Relaxed structures from a DFT study of an O vacancy holding one H in amorphous In-Ga-Zn oxide (In:Ga:Zn = 1:3:6)

They can include metastable forms and reference structures, such as a clean host or a free molecule. Learned potentials proposed many of the starting structures, and made any amorphous part.

A periodic cell (Ga21HIn7O83Zn42, charge +1), relaxed in r2SCAN:
154
Lattice="12.5908 0 0 0 12.5908 0 0 0 12.5908" pbc="T T T"
O 7.603 7.34 0.113
O 2.692 7.525 0.172
Zn 1.539 0.431 0.397
Ga 1.228 6.49 0.441
O 11.147 4.268 0.629
O 10.684 9.271 0.689
Zn 0.264 3.406 0.953
Zn 10.727 7.305 1.061
Ga 9.496 0.785 1.196
Ga 11.755 10.726 1.172
O 7.7 0.328 1.252
O 1.564 4.92 1.333
Zn 8.956 10.212 1.32
Zn 4.656 11.008 1.421
Ga 6.542 3.313 1.526
O 8.316 4.05 1.464
O 5.393 9.139 1.474
O 10.272 11.764 1.459
O 3.775 2.183 1.552
O 5.775 4.981 1.708
In 7.578 6.119 1.722
O 0.005 7.05 1.792
O 2.89 10.274 1.817
In 3.496 8.339 1.881
Zn 2.874 3.73 2.043
O 9.478 6.681 2.345
O 1.783 0.199 2.386
Zn 10.08 3.772 2.379
O 9.936 1.813 2.671
O 0.077 10.3 2.71
Zn 6.726 0.514 2.924
O 0.966 3.084 2.897
O 5.004 12.171 2.924
Zn 3.628 1.01 3.026
Zn 0.253 5.23 2.973
O 8.065 10.156 3.045
O 6.475 2.421 3.115
Ga 1.763 10.992 3.056
O 3.513 6.839 3.232
Zn 6.477 9.02 3.165
Zn 4.88 5.534 3.298
Zn 12.486 8.438 3.317
Zn 0.633 1.319 3.416
O 6.697 7.069 3.438
O 11.132 4.68 3.667
O 3.677 3.963 3.861
Ga 10.14 6.187 3.974
Ga 10.204 1.103 4.313
O 1.546 8.528 4.359
O 11.117 7.636 4.516
Ga 2.382 6.964 4.641
Ga 8.338 11.017 4.628
O 7.326 0.016 4.745
O 11.973 0.972 4.723
Zn 1.947 3.679 4.674
O 5.368 9.541 4.654
O 2.515 11.199 4.727
In 5.382 2.995 4.777
O 1.154 5.54 4.788
In 4.646 11.464 4.878
O 4.226 1.233 4.986
O 8.747 5.447 4.98
Ga 7.119 6.299 5.038
O 9.956 11.926 4.958
O 5.695 5.1 5.169
O 9.39 2.096 5.648
Zn 1.651 9.845 5.861
O 12.291 10.15 5.853
O 1.534 2.529 6.095
Zn 8.784 3.886 6.138
O 7.932 9.987 6.077
Ga 7.874 1.113 6.161
Ga 11.353 11.663 6.205
Zn 12.285 2.035 6.331
O 6.902 2.74 6.337
Zn 6.178 8.987 6.296
O 2.971 6.655 6.381
In 11.29 8.428 6.402
O 7.06 7.194 6.613
Zn 4.492 5.321 6.656
Zn 0.934 5.97 6.736
O 5.013 11.793 6.889
In 3.978 1.163 7.099
H 11.434 3.223 7.15
O 12.194 0.307 7.266
O 3.971 3.466 7.336
O 0.013 7.409 7.539
O 9.597 8.208 7.59
O 2.286 9.289 7.645
O 8.081 0.246 7.741
Ga 8.82 9.93 7.671
O 10.397 10.905 7.715
Zn 2.072 3.301 7.757
O 8.998 5.025 7.814
Ga 8.393 6.813 7.846
O 4.911 8.884 7.769
Ga 3.482 7.698 7.909
Zn 3.659 10.707 8.021
O 2.631 12.463 7.996
Zn 6.491 2.91 8.28
O 1.005 4.857 8.356
O 4.51 6.133 8.409
Ga 0.967 0.299 8.493
Zn 12.139 3.427 8.637
O 5.325 1.433 8.69
In 6.335 12.17 8.674
Zn 0.873 8.488 8.881
O 7.517 10.159 8.94
O 1.02 2.087 9.08
Zn 4.222 4.221 9.241
O 8.148 2.692 9.381
Ga 9.233 4.171 9.448
Ga 11.087 11.491 9.37
Zn 8.868 0.937 9.507
O 7.713 7.107 9.515
O 2.427 7.294 9.536
Zn 5.836 9.243 9.452
O 6.054 4.378 9.638
O 4.895 11.008 9.6
O 0.348 11.549 9.618
Zn 5.921 6.42 9.711
O 10.712 0.639 9.797
Ga 1.73 5.601 9.95
O 10.973 3.901 10.053
O 2.747 4.112 10.411
O 10.227 10.296 10.447
O 0.195 8.938 10.604
O 7.556 12.465 10.597
Zn 8.393 10.579 10.654
Zn 1.944 2.377 10.834
O 5.253 8.048 10.851
Zn 6.955 3.408 11.009
Zn 3.843 11.779 10.985
O 8.542 4.702 11.113
Zn 3.291 8.335 11.085
O 2.74 10.2 11.123
Ga 0.968 10.518 11.082
Zn 8.567 6.712 11.206
Zn 11.442 1.565 11.288
Zn 10.999 8.744 11.272
O 0.622 5.885 11.382
Zn 11.392 5.25 11.46
O 2.915 0.833 11.573
O 10.447 6.938 11.691
O 0.485 2.011 12.209
O 9.796 1.744 12.282
Ga 6.971 12.173 12.328
Zn 6.325 8.696 12.402
O 7.584 10.348 12.422
Zn 4.525 1.518 12.538
O 6.2 2.522 12.476
Zn 9.421 3.61 12.454
O 0.342 11.472 12.542
O 5.149 12.152 12.517

A periodic cell (Ga21HIn7O83Zn42, charge +1), relaxed in HSE06:
154
Lattice="12.5908 0 0 0 12.5908 0 0 0 12.5908" pbc="T T T"
O 7.572 7.299 0.105
O 2.692 7.527 0.179
Zn 1.554 0.432 0.397
Ga 1.233 6.488 0.441
O 11.152 4.266 0.62
O 10.697 9.274 0.697
Zn 0.279 3.419 0.926
Zn 10.728 7.305 1.059
Ga 9.485 0.779 1.211
Ga 11.764 10.728 1.171
O 7.698 0.306 1.252
O 1.577 4.918 1.314
Zn 8.968 10.222 1.327
Zn 4.665 11.002 1.444
O 10.285 11.769 1.45
O 3.724 2.155 1.543
Ga 6.551 3.326 1.526
O 8.318 4.056 1.469
O 5.401 9.133 1.481
O 5.782 4.986 1.722
In 7.578 6.117 1.728
O 0.009 7.042 1.787
O 2.905 10.257 1.843
In 3.514 8.333 1.866
Zn 2.885 3.733 2.046
O 9.469 6.685 2.338
O 1.778 0.187 2.393
Zn 10.086 3.755 2.378
O 9.9 1.802 2.689
O 0.082 10.295 2.705
Zn 6.726 0.516 2.931
O 0.971 3.104 2.889
Zn 3.633 1.004 3.033
Zn 0.257 5.221 2.973
O 5.005 12.164 2.95
O 6.446 2.42 3.099
O 8.086 10.149 3.06
Ga 1.762 10.986 3.055
O 3.525 6.87 3.243
Zn 6.493 9.015 3.175
Zn 4.887 5.554 3.31
Zn 12.483 8.431 3.313
Zn 0.632 1.335 3.39
O 6.71 7.06 3.445
O 11.124 4.69 3.654
O 3.691 3.973 3.856
Ga 10.131 6.187 3.96
Ga 10.2 1.101 4.328
O 1.52 8.514 4.381
O 11.098 7.635 4.508
Ga 2.383 6.97 4.642
Ga 8.356 11.019 4.634
O 7.374 0.03 4.734
O 11.968 1.014 4.691
Zn 1.956 3.689 4.668
O 5.383 9.544 4.657
O 2.509 11.18 4.726
In 5.388 3.001 4.767
O 1.164 5.546 4.782
In 4.621 11.437 4.878
O 4.23 1.256 4.992
O 8.748 5.445 4.974
Ga 7.122 6.289 5.043
O 9.976 11.921 4.969
O 5.697 5.098 5.178
O 9.394 2.095 5.662
Zn 1.622 9.838 5.864
O 12.261 10.129 5.897
O 1.537 2.546 6.09
Zn 8.801 3.89 6.14
O 7.944 10 6.084
Ga 7.872 1.123 6.161
Ga 11.33 11.64 6.243
Zn 12.295 2.031 6.31
O 6.898 2.741 6.324
Zn 6.19 8.989 6.299
O 2.969 6.658 6.379
In 11.282 8.391 6.391
O 7.081 7.198 6.604
Zn 4.476 5.31 6.659
Zn 0.94 5.968 6.738
O 5.005 11.793 6.87
In 3.986 1.159 7.086
H 11.432 3.222 7.148
O 12.201 0.301 7.244
O 3.961 3.462 7.351
O 0.003 7.4 7.532
O 9.599 8.213 7.582
O 2.29 9.288 7.644
O 8.059 0.258 7.739
Ga 8.821 9.929 7.678
O 10.374 10.928 7.749
Zn 2.062 3.292 7.762
O 9.001 5.031 7.815
Ga 8.4 6.815 7.846
O 4.908 8.882 7.761
Ga 3.483 7.699 7.904
Zn 3.65 10.719 8.013
O 2.624 12.482 7.971
Zn 6.491 2.905 8.275
O 1.008 4.858 8.358
O 4.511 6.141 8.406
Ga 0.963 0.303 8.479
Zn 12.136 3.439 8.642
O 5.328 1.423 8.662
In 6.33 12.172 8.664
Zn 0.875 8.476 8.87
O 7.516 10.158 8.939
O 1.011 2.083 9.076
Zn 4.218 4.234 9.24
O 8.147 2.697 9.377
Ga 9.225 4.176 9.447
Zn 5.819 9.26 9.441
Ga 11.085 11.493 9.395
Zn 8.856 0.938 9.503
O 7.721 7.093 9.511
O 2.427 7.287 9.53
O 6.047 4.377 9.633
O 4.891 11.026 9.583
O 0.345 11.569 9.62
Zn 5.923 6.425 9.707
O 10.7 0.635 9.813
Ga 1.729 5.598 9.949
O 10.963 3.936 10.039
O 2.74 4.111 10.407
O 10.225 10.302 10.463
O 0.193 8.959 10.584
Zn 8.39 10.582 10.648
O 7.545 12.459 10.599
Zn 1.945 2.364 10.826
O 5.253 8.063 10.845
Zn 6.945 3.418 11.006
Zn 3.852 11.77 10.995
O 8.541 4.691 11.115
Zn 3.286 8.33 11.082
O 2.737 10.199 11.117
Ga 0.972 10.525 11.072
Zn 8.567 6.698 11.21
Zn 11.436 1.533 11.318
Zn 11.01 8.751 11.278
O 0.627 5.897 11.38
Zn 11.394 5.266 11.452
O 2.928 0.832 11.568
O 10.443 6.947 11.691
O 0.49 2.001 12.209
O 9.801 1.743 12.31
Ga 6.973 12.155 12.328
Zn 6.33 8.684 12.407
O 7.591 10.34 12.421
O 6.195 2.54 12.484
Zn 9.427 3.613 12.458
O 0.352 11.464 12.542
O 5.155 12.14 12.529
Zn 4.532 1.513 12.552

A periodic cell (Ga21HIn7O83Zn42, net moment 1 μB), relaxed in r2SCAN:
154
Lattice="12.5908 0 0 0 12.5908 0 0 0 12.5908" pbc="T T T"
O 7.572 7.304 0.09
O 2.704 7.529 0.144
Zn 1.517 0.408 0.361
Ga 1.252 6.477 0.39
O 11.15 4.251 0.609
O 10.686 9.265 0.617
Zn 0.269 3.381 0.947
Zn 10.741 7.307 0.997
Ga 11.765 10.709 1.108
O 7.718 0.294 1.239
Ga 9.509 0.77 1.198
O 1.573 4.905 1.29
Zn 8.967 10.196 1.313
Zn 4.687 10.972 1.422
O 10.289 11.747 1.429
Ga 6.524 3.321 1.522
O 8.304 4.059 1.465
O 5.402 9.093 1.492
O 3.784 2.176 1.551
O 5.755 4.983 1.731
In 7.559 6.122 1.726
O 0.015 7.054 1.727
O 2.903 10.265 1.781
In 3.475 8.316 1.894
Zn 2.893 3.738 2.033
O 9.464 6.742 2.284
O 1.736 0.194 2.365
Zn 10.072 3.759 2.362
O 0.084 10.29 2.648
O 9.93 1.806 2.678
Zn 6.729 0.497 2.9
O 0.962 3.067 2.863
Zn 0.278 5.263 2.917
O 5.005 12.162 2.908
Zn 3.577 0.972 3
O 8.077 10.137 3.04
Ga 1.764 10.979 3.015
O 6.468 2.399 3.086
O 3.453 6.778 3.194
Zn 6.495 8.981 3.186
Zn 12.527 8.436 3.266
Zn 0.604 1.321 3.439
Zn 4.904 5.569 3.359
O 6.721 7.019 3.497
O 11.135 4.733 3.571
O 3.658 3.978 3.862
Ga 10.166 6.26 3.894
O 1.594 8.532 4.286
Ga 10.152 1.139 4.352
O 11.131 7.704 4.448
Zn 1.907 3.735 4.636
Ga 8.348 11.029 4.614
O 7.423 0.069 4.697
In 5.319 2.924 4.715
Ga 2.367 6.947 4.679
O 5.388 9.564 4.65
O 2.512 11.188 4.684
O 11.934 0.983 4.751
O 1.101 5.576 4.757
In 4.625 11.48 4.876
O 9.967 11.936 4.943
O 4.105 1.184 4.956
O 8.894 5.497 5.01
Ga 7.201 6.186 5.077
O 5.78 4.991 5.162
O 9.365 2.227 5.659
Zn 1.682 9.813 5.817
O 12.327 10.172 5.783
O 1.357 2.692 6.073
O 7.953 9.979 6.053
Ga 11.397 11.684 6.142
Ga 7.854 1.184 6.163
Zn 9.788 4.151 6.171
O 3.255 6.713 6.24
H 11.378 4.776 6.29
Zn 6.203 8.942 6.268
Zn 12.21 2.03 6.4
O 6.465 2.368 6.413
In 11.291 8.479 6.351
Zn 4.545 5.273 6.631
Zn 0.21 5.657 6.609
O 7.096 7.152 6.614
O 5.117 11.807 6.873
In 4.154 1.189 7.129
O 12.231 0.275 7.274
O 3.933 3.436 7.357
O 0.074 7.412 7.369
O 9.626 8.228 7.577
O 2.333 9.277 7.591
Ga 8.846 9.953 7.646
O 8.128 0.252 7.717
Zn 2.04 3.333 7.732
O 10.441 10.9 7.66
Ga 3.519 7.665 7.831
O 4.952 8.875 7.759
O 9.118 5.079 7.89
Ga 8.435 6.826 7.859
O 2.713 12.451 7.888
Zn 3.727 10.693 7.982
Zn 6.475 2.873 8.314
O 0.87 4.818 8.341
Ga 1.067 0.266 8.442
O 4.537 6.104 8.394
Zn 12.121 3.265 8.665
In 6.391 12.166 8.693
Zn 0.902 8.429 8.776
O 5.325 1.395 8.873
O 7.561 10.165 8.935
O 1.1 2.029 9.069
Zn 4.214 4.235 9.239
Ga 11.142 11.505 9.307
O 8.15 2.681 9.378
Zn 5.88 9.226 9.436
Zn 8.905 0.933 9.466
Ga 9.258 4.142 9.466
O 7.714 7.135 9.511
O 2.435 7.262 9.469
O 6.055 4.364 9.641
O 4.936 10.989 9.587
O 0.403 11.532 9.563
Zn 5.934 6.41 9.692
O 10.74 0.634 9.781
Ga 1.675 5.588 9.866
O 10.98 3.778 10.114
O 2.713 4.122 10.374
O 10.282 10.3 10.389
O 0.219 8.907 10.504
O 7.616 12.451 10.6
Zn 8.455 10.571 10.65
Zn 1.979 2.362 10.823
O 5.261 8.037 10.832
Zn 6.954 3.384 11.002
Zn 3.295 8.3 11.031
Ga 0.993 10.48 11.015
Zn 3.869 11.759 10.963
O 8.544 4.691 11.112
O 2.764 10.174 11.076
Zn 11.428 1.64 11.25
Zn 8.564 6.699 11.195
Zn 11.028 8.722 11.193
O 0.613 5.896 11.338
Zn 11.404 5.219 11.453
O 2.93 0.805 11.573
O 10.455 6.923 11.631
O 0.496 2.006 12.183
O 9.801 1.741 12.292
Ga 6.995 12.145 12.312
Zn 6.312 8.68 12.394
O 7.602 10.317 12.4
Zn 4.535 1.486 12.543
O 6.2 2.516 12.478
Zn 9.409 3.603 12.459
O 0.362 11.43 12.481
O 5.173 12.121 12.508

A periodic cell (Ga21HIn7O83Zn42, net moment 1 μB), relaxed in HSE06:
154
Lattice="12.5908 0 0 0 12.5908 0 0 0 12.5908" pbc="T T T"
O 7.544 7.262 0.084
O 2.705 7.53 0.147
Zn 1.521 0.408 0.351
Ga 1.256 6.477 0.391
O 11.154 4.247 0.603
O 10.701 9.264 0.633
Zn 0.287 3.4 0.919
Zn 10.742 7.304 1.001
Ga 11.773 10.709 1.112
O 7.716 0.272 1.235
Ga 9.499 0.765 1.203
O 1.59 4.909 1.273
Zn 8.978 10.209 1.318
Zn 4.696 10.968 1.442
O 10.301 11.753 1.417
O 3.76 2.164 1.544
Ga 6.524 3.332 1.522
O 8.3 4.065 1.474
O 5.413 9.089 1.497
O 5.759 4.99 1.742
In 7.558 6.117 1.732
O 0.021 7.047 1.724
O 2.92 10.244 1.809
In 3.502 8.307 1.873
Zn 2.906 3.743 2.036
O 9.455 6.738 2.278
O 1.744 0.183 2.36
Zn 10.072 3.736 2.367
O 0.092 10.289 2.648
O 9.886 1.793 2.689
O 0.978 3.089 2.849
Zn 6.737 0.5 2.906
Zn 0.282 5.252 2.919
O 5.014 12.154 2.931
Zn 3.593 0.969 3
Ga 1.768 10.976 3.012
O 6.44 2.398 3.072
O 8.102 10.134 3.054
O 3.468 6.814 3.209
Zn 6.514 8.982 3.196
Zn 12.524 8.431 3.26
Zn 0.606 1.334 3.389
Zn 4.91 5.587 3.369
O 6.735 7.013 3.502
O 11.129 4.737 3.556
O 3.677 3.987 3.86
Ga 10.156 6.251 3.882
O 1.556 8.516 4.32
Ga 10.148 1.138 4.361
O 11.11 7.7 4.434
Zn 1.923 3.736 4.631
Ga 8.376 11.032 4.621
O 7.481 0.084 4.682
O 11.93 1.057 4.692
In 5.326 2.931 4.711
Ga 2.366 6.951 4.681
O 5.407 9.572 4.654
O 2.508 11.168 4.683
O 1.114 5.571 4.751
In 4.604 11.458 4.875
O 4.114 1.201 4.957
O 8.892 5.493 5.004
O 9.999 11.933 4.961
Ga 7.205 6.181 5.082
O 5.781 4.997 5.171
O 9.366 2.224 5.667
Zn 1.649 9.811 5.823
O 12.289 10.14 5.854
O 1.394 2.701 6.077
O 7.97 9.993 6.059
Ga 7.853 1.195 6.159
Zn 9.776 4.147 6.171
O 3.246 6.711 6.243
Ga 11.359 11.646 6.211
Zn 12.247 2.026 6.349
H 11.385 4.753 6.278
In 11.285 8.419 6.336
Zn 6.216 8.946 6.271
O 6.478 2.389 6.391
Zn 4.529 5.268 6.633
Zn 0.225 5.636 6.611
O 7.124 7.158 6.608
O 5.098 11.81 6.854
In 4.139 1.186 7.111
O 12.245 0.277 7.234
O 3.934 3.435 7.371
O 0.055 7.385 7.378
O 9.633 8.234 7.572
O 2.334 9.273 7.591
O 8.098 0.264 7.713
Zn 2.038 3.324 7.75
O 4.949 8.873 7.75
Ga 8.845 9.948 7.655
O 10.405 10.937 7.721
Ga 3.519 7.667 7.825
O 9.141 5.087 7.898
Ga 8.448 6.826 7.863
O 2.698 12.467 7.875
Zn 3.711 10.704 7.976
Zn 6.467 2.869 8.303
Ga 1.05 0.27 8.43
O 0.874 4.814 8.351
O 4.538 6.114 8.392
Zn 12.115 3.274 8.662
In 6.376 12.17 8.675
O 5.318 1.387 8.834
Zn 0.903 8.416 8.764
O 7.555 10.162 8.932
O 1.089 2.023 9.069
Zn 4.212 4.25 9.239
O 8.145 2.687 9.368
Zn 5.858 9.243 9.425
Ga 11.129 11.512 9.362
Zn 8.886 0.933 9.456
Ga 9.257 4.137 9.466
O 7.725 7.121 9.509
O 2.435 7.254 9.466
O 6.049 4.366 9.636
O 4.928 11.006 9.57
O 0.39 11.553 9.569
Zn 5.937 6.417 9.687
O 10.723 0.644 9.791
Ga 1.675 5.586 9.87
O 10.976 3.779 10.117
O 2.71 4.12 10.369
O 10.275 10.312 10.434
O 0.21 8.926 10.482
Zn 8.44 10.574 10.642
O 7.597 12.445 10.596
Zn 1.978 2.352 10.815
O 5.263 8.053 10.828
Zn 6.947 3.395 10.995
Zn 3.292 8.296 11.027
Ga 0.993 10.484 11.004
Zn 3.873 11.752 10.972
O 8.548 4.679 11.11
O 2.759 10.173 11.065
Zn 8.565 6.684 11.2
Zn 11.038 8.726 11.207
Zn 11.407 1.669 11.254
O 0.618 5.902 11.339
Zn 11.407 5.228 11.449
O 2.94 0.807 11.57
O 10.453 6.927 11.634
O 0.495 2.004 12.179
O 9.795 1.747 12.313
Ga 6.993 12.129 12.31
Zn 6.321 8.668 12.399
O 7.606 10.31 12.401
O 6.195 2.535 12.481
Zn 9.407 3.611 12.471
O 0.373 11.415 12.483
O 5.175 12.111 12.516
Zn 4.543 1.483 12.552

A periodic cell (Ga21HIn7O83Zn42, charge -1), relaxed in r2SCAN:
154
Lattice="12.5908 0 0 0 12.5908 0 0 0 12.5908" pbc="T T T"
O 2.708 7.523 0.139
O 7.619 7.316 0.154
Zn 1.488 0.442 0.38
Ga 1.258 6.463 0.377
O 11.159 4.256 0.627
O 10.691 9.245 0.618
Zn 0.264 3.358 0.975
Zn 10.741 7.285 1.028
Ga 11.763 10.701 1.105
O 7.724 0.29 1.226
Ga 9.523 0.765 1.154
O 1.579 4.896 1.29
Zn 8.959 10.172 1.301
Zn 4.683 10.957 1.405
O 10.27 11.725 1.388
Ga 6.531 3.307 1.534
O 8.318 4.031 1.499
O 5.395 9.075 1.498
O 3.807 2.179 1.574
O 0.035 7.051 1.726
O 5.786 4.978 1.757
In 7.606 6.099 1.774
O 2.891 10.269 1.762
In 3.454 8.32 1.894
Zn 2.887 3.725 2.064
O 9.523 6.653 2.344
O 1.718 0.208 2.395
Zn 10.091 3.755 2.403
O 9.986 1.783 2.631
O 0.088 10.29 2.641
Zn 6.726 0.464 2.886
O 0.983 3.044 2.867
Zn 0.309 5.267 2.922
O 4.997 12.142 2.89
Zn 3.564 0.949 3
O 8.06 10.087 3.018
Ga 1.768 10.986 3.015
O 6.482 2.368 3.09
O 3.496 6.785 3.193
Zn 6.484 8.926 3.195
Zn 12.523 8.44 3.271
Zn 4.945 5.577 3.389
Zn 0.638 1.34 3.572
O 11.196 4.693 3.603
O 6.763 6.971 3.555
O 3.665 3.994 3.883
Ga 10.217 6.205 3.994
Ga 10.114 1.098 4.31
O 1.615 8.534 4.257
O 11.112 7.743 4.442
Ga 8.32 10.972 4.602
In 5.316 2.906 4.702
Zn 1.918 3.736 4.682
Ga 2.398 6.956 4.668
O 5.407 9.544 4.665
O 2.545 11.172 4.674
O 7.308 12.555 4.71
O 11.887 0.909 4.787
O 1.147 5.58 4.756
O 4.105 1.169 4.941
In 4.67 11.477 4.877
O 9.93 11.886 4.88
O 8.953 5.395 5.08
Ga 7.273 6.097 5.125
O 5.8 4.956 5.193
O 9.269 2.154 5.561
O 12.346 10.211 5.732
Zn 1.688 9.809 5.811
O 1.318 2.557 5.99
Ga 7.812 1.139 6.126
O 7.962 9.925 6.052
Ga 11.423 11.742 6.061
H 11.257 5.47 6.167
O 3.296 6.746 6.225
In 11.294 8.53 6.346
Zn 6.223 8.88 6.271
Zn 12.04 2.121 6.41
O 6.394 2.299 6.427
Zn 10.112 4.111 6.377
Zn 4.521 5.253 6.626
Zn 0.202 5.787 6.614
O 7.136 7.103 6.639
O 5.089 11.812 6.889
In 4.143 1.211 7.124
O 12.192 0.299 7.276
O 3.838 3.433 7.341
O 0.171 7.571 7.342
O 9.652 8.231 7.605
O 2.383 9.317 7.588
Ga 8.855 9.952 7.646
O 10.452 10.894 7.6
O 8.099 0.242 7.708
Zn 1.913 3.294 7.662
Ga 3.536 7.676 7.832
O 4.995 8.844 7.774
Ga 8.476 6.821 7.894
O 2.702 12.504 7.932
O 9.191 5.1 7.97
Zn 3.716 10.731 7.992
Zn 6.492 2.848 8.315
O 0.851 4.867 8.283
Ga 1.03 0.319 8.42
O 4.52 6.085 8.391
Zn 11.935 3.348 8.474
In 6.374 12.168 8.698
Zn 0.942 8.509 8.803
O 5.308 1.402 8.891
O 7.566 10.168 8.934
O 1.003 2.077 9.057
Zn 4.191 4.193 9.208
Ga 11.149 11.506 9.249
Zn 8.899 0.923 9.44
O 8.149 2.676 9.397
Ga 9.272 4.125 9.515
O 7.715 7.126 9.538
O 2.444 7.28 9.463
Zn 5.891 9.226 9.45
O 0.408 11.54 9.542
O 6.036 4.343 9.627
O 4.929 10.986 9.597
Zn 5.934 6.396 9.657
O 10.717 0.609 9.778
Ga 1.667 5.594 9.825
O 11.004 3.744 10.147
O 10.293 10.279 10.336
O 2.693 4.129 10.351
O 0.234 8.925 10.535
Zn 8.477 10.582 10.642
O 7.612 12.447 10.597
Zn 1.927 2.374 10.786
O 5.268 8.031 10.844
Zn 6.938 3.383 11.003
Zn 3.297 8.312 11.033
Ga 0.988 10.516 11.016
Zn 3.851 11.786 10.954
O 8.532 4.681 11.147
O 2.76 10.189 11.076
Zn 11.416 1.734 11.165
Zn 8.562 6.692 11.225
Zn 11.033 8.716 11.192
O 0.621 5.903 11.317
Zn 11.423 5.208 11.466
O 2.911 0.829 11.576
O 10.461 6.912 11.646
O 0.477 2.019 12.177
O 9.798 1.749 12.257
Ga 6.988 12.136 12.305
Zn 6.32 8.652 12.408
O 7.6 10.307 12.384
Zn 4.518 1.495 12.545
O 6.19 2.52 12.485
Zn 9.416 3.603 12.495
O 0.361 11.445 12.492
O 5.166 12.124 12.502

A periodic cell (Ga21HIn7O83Zn42, charge -1), relaxed in HSE06:
154
Lattice="12.5908 0 0 0 12.5908 0 0 0 12.5908" pbc="T T T"
O 7.599 7.281 0.15
O 2.712 7.513 0.142
Zn 1.495 0.44 0.369
Ga 1.261 6.458 0.381
O 11.161 4.253 0.622
O 10.704 9.245 0.631
Zn 0.272 3.366 0.96
Zn 10.741 7.282 1.029
Ga 11.77 10.701 1.108
O 7.724 0.273 1.224
Ga 9.517 0.76 1.162
O 1.585 4.895 1.285
Zn 8.97 10.186 1.307
Zn 4.691 10.952 1.425
O 10.284 11.731 1.381
Ga 6.531 3.319 1.533
O 8.314 4.034 1.506
O 5.408 9.07 1.501
O 3.778 2.162 1.565
O 0.039 7.047 1.721
O 5.79 4.985 1.762
In 7.604 6.096 1.779
O 2.909 10.241 1.788
In 3.485 8.304 1.87
Zn 2.893 3.722 2.067
O 9.515 6.644 2.336
O 1.726 0.19 2.391
Zn 10.09 3.738 2.407
O 9.962 1.77 2.643
O 0.096 10.288 2.639
Zn 6.728 0.47 2.891
O 0.989 3.047 2.86
Zn 0.311 5.262 2.926
O 5.001 12.135 2.911
Zn 3.574 0.945 3.003
O 8.082 10.086 3.031
Ga 1.773 10.975 3.012
O 6.452 2.37 3.076
O 3.509 6.815 3.207
Zn 6.503 8.927 3.205
Zn 12.52 8.436 3.265
Zn 4.947 5.586 3.394
Zn 0.629 1.332 3.53
O 11.191 4.697 3.591
O 6.777 6.968 3.555
O 3.678 3.994 3.879
Ga 10.208 6.198 3.983
Ga 10.122 1.093 4.322
O 1.579 8.517 4.292
O 11.089 7.742 4.422
Ga 8.338 10.977 4.607
In 5.321 2.912 4.7
Zn 1.925 3.729 4.673
O 1.158 5.574 4.75
Ga 2.396 6.957 4.67
O 5.426 9.556 4.667
O 2.54 11.153 4.674
O 7.355 12.571 4.696
O 11.894 0.933 4.759
O 4.112 1.181 4.945
In 4.647 11.458 4.877
O 9.951 11.882 4.896
O 8.949 5.393 5.071
Ga 7.273 6.094 5.126
O 5.798 4.962 5.194
O 9.282 2.147 5.569
Zn 1.654 9.804 5.819
O 12.306 10.181 5.789
O 1.344 2.57 6.003
Ga 7.816 1.152 6.119
H 11.247 5.517 6.144
O 7.973 9.939 6.057
Ga 11.393 11.712 6.113
O 3.287 6.744 6.227
In 11.291 8.465 6.33
Zn 6.233 8.887 6.274
Zn 12.069 2.115 6.379
O 6.412 2.321 6.405
Zn 10.108 4.126 6.383
Zn 4.51 5.252 6.626
Zn 0.214 5.767 6.616
O 7.158 7.109 6.631
O 5.073 11.814 6.871
In 4.131 1.208 7.109
O 12.204 0.299 7.252
O 3.845 3.43 7.349
O 0.159 7.55 7.352
O 9.657 8.241 7.597
O 2.384 9.315 7.589
Ga 8.859 9.956 7.649
O 10.421 10.939 7.649
O 8.071 0.258 7.704
Zn 1.919 3.295 7.677
Ga 3.536 7.677 7.826
O 4.992 8.841 7.766
Ga 8.482 6.83 7.897
O 2.69 12.517 7.918
O 9.2 5.115 7.981
Zn 3.702 10.743 7.987
Zn 6.488 2.844 8.303
O 0.857 4.866 8.294
Ga 1.02 0.322 8.413
O 4.522 6.093 8.388
Zn 11.936 3.359 8.477
In 6.362 12.172 8.679
Zn 0.944 8.498 8.796
O 5.304 1.394 8.853
O 7.564 10.169 8.927
O 0.997 2.073 9.055
Zn 4.189 4.206 9.205
Ga 11.138 11.513 9.292
Zn 8.883 0.924 9.429
O 8.146 2.684 9.388
Zn 5.874 9.243 9.438
Ga 9.268 4.125 9.514
O 7.72 7.121 9.537
O 2.446 7.273 9.461
O 6.031 4.344 9.621
O 4.924 11.003 9.58
O 0.398 11.559 9.552
Zn 5.935 6.401 9.654
O 10.703 0.619 9.786
Ga 1.669 5.593 9.83
O 10.995 3.752 10.147
O 2.691 4.128 10.348
O 10.287 10.288 10.368
O 0.23 8.939 10.521
Zn 8.465 10.587 10.632
O 7.594 12.444 10.593
Zn 1.926 2.366 10.78
O 5.271 8.048 10.84
Zn 6.932 3.392 10.996
Zn 3.296 8.306 11.03
Ga 0.99 10.519 11.009
Zn 3.858 11.776 10.965
O 8.533 4.672 11.145
O 2.756 10.187 11.071
Zn 11.401 1.745 11.174
Zn 8.562 6.679 11.227
Zn 11.042 8.721 11.204
O 0.627 5.906 11.322
Zn 11.424 5.216 11.462
O 2.921 0.829 11.571
O 10.459 6.917 11.646
O 0.478 2.014 12.176
O 9.796 1.752 12.278
Ga 6.989 12.124 12.303
Zn 6.332 8.643 12.409
O 7.607 10.305 12.384
O 6.185 2.539 12.487
Zn 9.415 3.608 12.503
O 0.373 11.43 12.496
O 5.171 12.114 12.511
Zn 4.525 1.492 12.552
